Relaxed structures from a DFT study of atomic F adsorbed on chlorinated rutile TiO2(110), with 2.6 terminal Cl and 2.6 bridging Cl per nm²

They can include metastable forms and reference structures, such as a clean host or a free molecule. Learned potentials proposed many of the starting structures, and made any amorphous part.

A slab (Cl6FH12O75Ti36, net moment 1 μB), relaxed in r2SCAN+rVV10 with the first 54 atoms held:
130
Lattice="10.9719 0 0 3.3121 10.4601 0 0 0 28" pbc="T T F"
H 0.694 0.504 5
H 3.074 2.247 5
H 5.455 3.991 5
H 7.835 5.734 5
H 10.216 7.477 5
H 12.597 9.221 5
H 6.2 1.511 5.433
O 2.484 1.582 5.391
O 4.865 3.325 5.391
H 8.581 3.255 5.433
H 10.962 4.998 5.433
O 7.245 5.068 5.391
H 2.371 6.741 5.433
O 9.626 6.812 5.391
H 4.751 8.485 5.433
O 12.007 8.555 5.391
H 7.132 10.228 5.433
O 3.415 10.299 5.391
O 6.676 0.872 6.001
O 9.057 2.615 6.001
O 11.438 4.358 6.001
O 2.846 6.102 6.001
O 5.227 7.845 6.001
O 7.608 9.588 6.001
Ti 0 0 7.27
Ti 5.486 0 7.27
O 9.032 0.152 7.27
O 4.321 1.591 7.27
Ti 2.381 1.743 7.27
Ti 7.867 1.743 7.27
O 11.413 1.895 7.27
O 6.701 3.335 7.27
Ti 4.761 3.487 7.27
Ti 10.247 3.487 7.27
O 2.821 3.639 7.27
O 9.082 5.078 7.27
Ti 1.656 5.23 7.27
Ti 7.142 5.23 7.27
O 5.202 5.382 7.27
O 11.463 6.821 7.27
Ti 4.037 6.973 7.27
Ti 9.523 6.973 7.27
O 7.583 7.125 7.27
O 2.871 8.565 7.27
Ti 6.417 8.717 7.27
Ti 11.903 8.717 7.27
O 9.963 8.869 7.27
O 5.252 10.308 7.27
O 6.676 0.872 8.538
O 9.057 2.615 8.538
O 11.438 4.358 8.538
O 2.846 6.102 8.538
O 5.227 7.845 8.538
O 7.608 9.588 8.538
O 2.423 1.742 9.297
O 4.777 3.473 9.3
O 7.164 5.225 9.299
O 9.527 6.957 9.298
O 11.91 8.692 9.269
O 3.35 10.458 9.268
Ti 13.112 9.582 10.354
O 8.632 0.702 10.502
Ti 1.297 0.922 10.525
O 11.01 2.451 10.517
Ti 9.086 2.608 10.54
O 7.131 2.749 10.541
O 2.421 4.204 10.54
Ti 5.972 4.348 10.452
O 9.51 4.491 10.545
O 4.799 5.948 10.546
O 11.893 6.245 10.537
Ti 10.652 7.769 10.529
O 3.299 7.994 10.534
O 9.563 9.433 10.532
Ti 7.62 9.575 10.531
O 5.69 9.734 10.546
Ti 6.69 0.86 10.568
O 4.765 1.012 10.564
Ti 3.591 2.618 10.634
Ti 11.458 4.352 10.607
Ti 2.862 6.097 10.561
Ti 8.345 6.088 10.631
O 7.18 7.691 10.555
Ti 5.235 7.836 10.662
O 2.388 1.733 11.831
O 4.778 3.49 11.84
O 7.162 5.211 11.836
O 9.547 6.97 11.833
O 11.931 8.729 11.782
O 3.31 10.447 11.779
O 9.086 2.576 12.492
O 11.447 4.337 12.513
O 2.84 6.101 12.506
O 7.627 9.577 12.518
O 6.737 0.853 12.555
O 5.23 7.854 12.558
Ti 7.904 1.773 13.648
Ti 11.907 8.737 13.555
Ti 3.333 10.441 13.553
O 4.346 1.59 13.847
O 6.726 3.305 13.771
Ti 4.761 3.477 13.766
O 2.842 3.595 13.846
O 9.101 5.083 13.842
Ti 7.16 5.225 13.763
O 5.234 5.385 13.779
Ti 3.938 6.882 13.823
O 7.596 7.103 13.843
Ti 6.496 8.726 13.822
O 10.011 8.873 13.84
O 5.233 10.287 13.828
O 9.075 0.137 13.875
O 11.408 1.845 13.872
Ti 10.368 3.56 13.88
O 11.493 6.865 13.864
O 2.859 8.583 13.879
Ti 8.714 10.393 13.892
Ti 2.371 1.714 14.042
Ti 1.679 5.222 13.969
Ti 9.575 6.97 14.036
F 9.093 2.629 15.016
O 11.446 4.344 15.045
O 2.866 6.076 15.024
O 7.615 9.573 15.008
Cl 6.778 0.867 15.63
Cl 5.213 7.874 15.657
Cl 4.871 3.658 16.198
Cl 7.083 5.025 16.201
Cl 2.364 1.657 16.26
Cl 9.57 7.023 16.256

A slab (Cl6FH12O75Ti36, net moment 1 μB), relaxed in r2SCAN+rVV10 with the first 54 atoms held:
130
Lattice="10.9719 0 0 3.3121 10.4601 0 0 0 28" pbc="T T F"
H 0.694 0.504 5
H 3.074 2.247 5
H 5.455 3.991 5
H 7.835 5.734 5
H 10.216 7.477 5
H 12.597 9.221 5
H 6.2 1.511 5.433
O 2.484 1.582 5.391
O 4.865 3.325 5.391
H 8.581 3.255 5.433
H 10.962 4.998 5.433
O 7.245 5.068 5.391
H 2.371 6.741 5.433
O 9.626 6.812 5.391
H 4.751 8.485 5.433
O 12.007 8.555 5.391
H 7.132 10.228 5.433
O 3.415 10.299 5.391
O 6.676 0.872 6.001
O 9.057 2.615 6.001
O 11.438 4.358 6.001
O 2.846 6.102 6.001
O 5.227 7.845 6.001
O 7.608 9.588 6.001
Ti 0 0 7.27
Ti 5.486 0 7.27
O 9.032 0.152 7.27
O 4.321 1.591 7.27
Ti 2.381 1.743 7.27
Ti 7.867 1.743 7.27
O 11.413 1.895 7.27
O 6.701 3.335 7.27
Ti 4.761 3.487 7.27
Ti 10.247 3.487 7.27
O 2.821 3.639 7.27
O 9.082 5.078 7.27
Ti 1.656 5.23 7.27
Ti 7.142 5.23 7.27
O 5.202 5.382 7.27
O 11.463 6.821 7.27
Ti 4.037 6.973 7.27
Ti 9.523 6.973 7.27
O 7.583 7.125 7.27
O 2.871 8.565 7.27
Ti 6.417 8.717 7.27
Ti 11.903 8.717 7.27
O 9.963 8.869 7.27
O 5.252 10.308 7.27
O 6.676 0.872 8.538
O 9.057 2.615 8.538
O 11.438 4.358 8.538
O 2.846 6.102 8.538
O 5.227 7.845 8.538
O 7.608 9.588 8.538
O 0.028 0.01 9.268
O 2.415 1.752 9.296
O 4.78 3.469 9.3
O 7.167 5.22 9.299
O 9.528 6.956 9.297
O 11.899 8.705 9.269
Ti 13.115 9.578 10.356
O 8.63 0.71 10.531
Ti 1.297 0.921 10.524
O 11.001 2.453 10.543
O 2.421 4.206 10.543
Ti 5.965 4.359 10.452
O 4.793 5.942 10.53
O 11.89 6.248 10.525
O 7.184 7.693 10.538
Ti 10.651 7.771 10.526
O 3.289 7.997 10.503
O 9.562 9.437 10.544
Ti 7.615 9.577 10.53
O 5.689 9.743 10.518
Ti 6.686 0.86 10.579
O 4.765 1.014 10.562
Ti 3.59 2.621 10.634
Ti 9.076 2.609 10.554
O 7.135 2.75 10.557
Ti 11.453 4.355 10.597
O 9.505 4.487 10.559
Ti 2.858 6.099 10.565
Ti 8.336 6.098 10.633
Ti 5.231 7.84 10.629
O 2.392 1.726 11.83
O 4.784 3.482 11.841
O 7.155 5.217 11.835
O 9.547 6.968 11.832
O 11.936 8.724 11.784
O 3.312 10.438 11.78
O 11.47 4.38 12.506
O 2.848 6.138 12.5
O 5.213 7.867 12.483
O 7.583 9.572 12.507
O 6.705 0.86 12.581
O 9.067 2.59 12.572
Ti 0.002 0.004 13.554
Ti 11.895 8.743 13.556
Ti 7.874 1.772 13.69
O 5.221 5.389 13.747
O 4.329 1.59 13.847
O 11.415 1.873 13.822
O 6.721 3.32 13.82
Ti 4.762 3.481 13.767
O 2.844 3.611 13.838
O 9.093 5.093 13.845
Ti 7.131 5.261 13.764
Ti 3.951 6.927 13.818
O 7.587 7.113 13.827
Ti 6.449 8.732 13.815
O 9.99 8.876 13.816
O 9.051 0.137 13.877
Ti 10.385 3.614 13.859
O 11.493 6.883 13.878
O 2.86 8.603 13.902
O 5.2 10.285 13.863
Ti 8.677 10.387 13.884
Ti 2.354 1.737 14.034
Ti 1.705 5.253 13.969
Ti 9.565 6.979 14.03
O 11.48 4.388 15.032
O 2.906 6.115 15.024
F 5.225 7.825 15.036
O 7.551 9.546 14.997
Cl 9.141 2.604 15.63
Cl 6.659 0.78 15.651
Cl 4.846 3.682 16.198
Cl 6.943 5.224 16.204
Cl 9.552 7.041 16.25
Cl 2.327 1.703 16.253

A slab (Cl6FH12O75Ti36, net moment 1 μB), relaxed in r2SCAN+rVV10 with the first 54 atoms held:
130
Lattice="10.9719 0 0 3.3121 10.4601 0 0 0 28" pbc="T T F"
H 0.694 0.504 5
H 3.074 2.247 5
H 5.455 3.991 5
H 7.835 5.734 5
H 10.216 7.477 5
H 12.597 9.221 5
H 6.2 1.511 5.433
O 2.484 1.582 5.391
O 4.865 3.325 5.391
H 8.581 3.255 5.433
H 10.962 4.998 5.433
O 7.245 5.068 5.391
H 2.371 6.741 5.433
O 9.626 6.812 5.391
H 4.751 8.485 5.433
O 12.007 8.555 5.391
H 7.132 10.228 5.433
O 3.415 10.299 5.391
O 6.676 0.872 6.001
O 9.057 2.615 6.001
O 11.438 4.358 6.001
O 2.846 6.102 6.001
O 5.227 7.845 6.001
O 7.608 9.588 6.001
Ti 0 0 7.27
Ti 5.486 0 7.27
O 9.032 0.152 7.27
O 4.321 1.591 7.27
Ti 2.381 1.743 7.27
Ti 7.867 1.743 7.27
O 11.413 1.895 7.27
O 6.701 3.335 7.27
Ti 4.761 3.487 7.27
Ti 10.247 3.487 7.27
O 2.821 3.639 7.27
O 9.082 5.078 7.27
Ti 1.656 5.23 7.27
Ti 7.142 5.23 7.27
O 5.202 5.382 7.27
O 11.463 6.821 7.27
Ti 4.037 6.973 7.27
Ti 9.523 6.973 7.27
O 7.583 7.125 7.27
O 2.871 8.565 7.27
Ti 6.417 8.717 7.27
Ti 11.903 8.717 7.27
O 9.963 8.869 7.27
O 5.252 10.308 7.27
O 6.676 0.872 8.538
O 9.057 2.615 8.538
O 11.438 4.358 8.538
O 2.846 6.102 8.538
O 5.227 7.845 8.538
O 7.608 9.588 8.538
O 2.42 1.745 9.292
O 4.766 3.46 9.292
O 7.166 5.218 9.273
O 9.562 6.98 9.294
O 11.9 8.697 9.295
O 3.33 10.451 9.273
Ti 1.226 0.865 10.419
Ti 5.957 4.347 10.419
O 8.628 0.718 10.531
O 11.001 2.448 10.527
O 7.132 2.757 10.542
O 2.421 4.195 10.533
O 9.503 4.489 10.538
O 4.805 5.94 10.52
Ti 8.422 6.152 10.467
O 7.182 7.69 10.523
O 3.308 7.989 10.533
Ti 13.042 9.525 10.468
Ti 7.62 9.574 10.534
O 5.685 9.734 10.534
Ti 6.689 0.864 10.569
O 4.76 1.017 10.563
Ti 3.584 2.616 10.621
Ti 9.082 2.61 10.555
Ti 11.454 4.356 10.596
Ti 2.86 6.099 10.556
O 11.896 6.241 10.553
O 9.56 9.443 10.562
Ti 5.239 7.832 10.657
Ti 10.738 7.836 10.725
O 0.021 0.006 11.776
O 2.383 1.722 11.826
O 4.794 3.493 11.829
O 7.149 5.215 11.775
O 9.509 6.954 11.831
O 11.947 8.73 11.83
O 11.445 4.346 12.496
O 2.876 6.094 12.489
O 5.246 7.831 12.544
O 7.598 9.557 12.505
O 6.725 0.877 12.574
O 9.063 2.595 12.568
Ti 7.16 5.23 13.544
Ti 3.329 10.439 13.545
Ti 7.913 1.724 13.694
O 4.345 1.586 13.778
Ti 2.376 1.765 13.768
Ti 4.799 3.447 13.767
O 2.845 3.61 13.766
O 9.063 5.058 13.839
O 11.462 6.836 13.82
Ti 3.96 6.872 13.815
O 7.559 7.075 13.841
O 2.919 8.588 13.811
Ti 6.468 8.748 13.838
O 10.001 8.863 13.834
O 9.081 0.161 13.86
O 11.429 1.866 13.853
O 6.729 3.34 13.873
Ti 10.383 3.591 13.875
Ti 1.683 5.247 13.94
O 5.253 5.367 13.852
O 5.23 10.295 13.86
Ti 8.727 10.355 13.867
Ti 9.527 6.965 14.011
Ti 11.946 8.694 14.033
O 11.477 4.379 15.029
O 2.864 6.094 15.007
O 7.609 9.552 14.998
Cl 6.635 0.838 15.634
Cl 9.121 2.628 15.655
Cl 5.223 7.835 15.674
F 9.479 6.938 15.763
Cl 2.549 1.829 16.217
Cl 4.552 3.485 16.217
Cl 12.068 8.677 16.237

A slab (Cl6H12O75Ti36), relaxed in r2SCAN+rVV10 with the first 54 atoms held:
129
Lattice="10.9719 0 0 3.3121 10.4601 0 0 0 28" pbc="T T F"
H 0.694 0.504 5
H 3.074 2.247 5
H 5.455 3.991 5
H 7.835 5.734 5
H 10.216 7.477 5
H 12.597 9.221 5
H 6.2 1.511 5.433
O 2.484 1.582 5.391
O 4.865 3.325 5.391
H 8.581 3.255 5.433
H 10.962 4.998 5.433
O 7.245 5.068 5.391
H 2.371 6.741 5.433
O 9.626 6.812 5.391
H 4.751 8.485 5.433
O 12.007 8.555 5.391
H 7.132 10.228 5.433
O 3.415 10.299 5.391
O 6.676 0.872 6.001
O 9.057 2.615 6.001
O 11.438 4.358 6.001
O 2.846 6.102 6.001
O 5.227 7.845 6.001
O 7.608 9.588 6.001
Ti 0 0 7.27
Ti 5.486 0 7.27
O 9.032 0.152 7.27
O 4.321 1.591 7.27
Ti 2.381 1.743 7.27
Ti 7.867 1.743 7.27
O 11.413 1.895 7.27
O 6.701 3.335 7.27
Ti 4.761 3.487 7.27
Ti 10.247 3.487 7.27
O 2.821 3.639 7.27
O 9.082 5.078 7.27
Ti 1.656 5.23 7.27
Ti 7.142 5.23 7.27
O 5.202 5.382 7.27
O 11.463 6.821 7.27
Ti 4.037 6.973 7.27
Ti 9.523 6.973 7.27
O 7.583 7.125 7.27
O 2.871 8.565 7.27
Ti 6.417 8.717 7.27
Ti 11.903 8.717 7.27
O 9.963 8.869 7.27
O 5.252 10.308 7.27
O 6.676 0.872 8.538
O 9.057 2.615 8.538
O 11.438 4.358 8.538
O 2.846 6.102 8.538
O 5.227 7.845 8.538
O 7.608 9.588 8.538
O 0.033 0.004 9.259
O 2.414 1.741 9.285
O 4.791 3.469 9.309
O 7.169 5.215 9.309
O 9.531 6.948 9.285
O 11.91 8.702 9.259
Ti 13.12 9.572 10.352
O 8.631 0.711 10.519
Ti 6.676 0.837 10.49
Ti 1.314 0.94 10.512
O 11.004 2.458 10.538
Ti 9.069 2.603 10.546
O 2.423 4.207 10.517
Ti 5.969 4.346 10.535
Ti 11.47 4.356 10.489
O 4.799 5.952 10.545
O 11.901 6.244 10.519
Ti 10.629 7.754 10.514
O 3.303 7.992 10.535
O 9.561 9.434 10.517
Ti 7.6 9.57 10.535
O 5.689 9.728 10.547
O 4.763 1.004 10.555
O 7.146 2.74 10.564
O 9.522 4.481 10.573
Ti 2.862 6.091 10.59
O 7.178 7.693 10.555
Ti 5.235 7.825 10.648
Ti 3.641 2.644 10.678
Ti 8.299 6.053 10.67
O 2.382 1.733 11.832
O 9.553 6.979 11.829
O 11.934 8.735 11.769
O 14.275 10.442 11.764
O 4.782 3.485 11.857
O 7.16 5.207 11.851
O 6.67 0.826 12.515
O 11.549 4.398 12.457
O 2.87 6.09 12.523
O 7.617 9.562 12.528
O 9.067 2.581 12.588
O 5.24 7.828 12.569
Ti 11.916 8.73 13.541
Ti 3.336 10.437 13.534
Ti 7.79 1.676 13.562
Ti 10.455 3.616 13.615
O 11.349 1.858 13.83
O 6.747 3.276 13.836
O 2.821 3.581 13.849
O 9.141 5.06 13.794
Ti 3.963 6.862 13.843
O 11.52 6.87 13.819
Ti 6.491 8.665 13.82
O 10.014 8.889 13.818
O 5.218 10.274 13.784
O 9.056 0.166 13.873
O 4.317 1.562 13.874
O 5.253 5.369 13.855
O 7.622 7.1 13.861
O 2.856 8.586 13.877
Ti 8.656 10.367 13.908
Ti 2.361 1.694 14.022
Ti 4.737 3.489 14.004
Ti 1.698 5.226 14.012
Ti 7.2 5.171 13.975
Ti 9.594 6.986 14.018
O 11.407 4.316 14.97
O 7.6 9.552 15.031
O 2.879 6.085 15.06
Cl 6.852 0.916 15.619
Cl 5.218 7.881 15.672
Cl 2.166 1.534 16.223
Cl 4.677 3.518 16.207
Cl 7.345 5.077 16.187
Cl 9.759 7.123 16.221
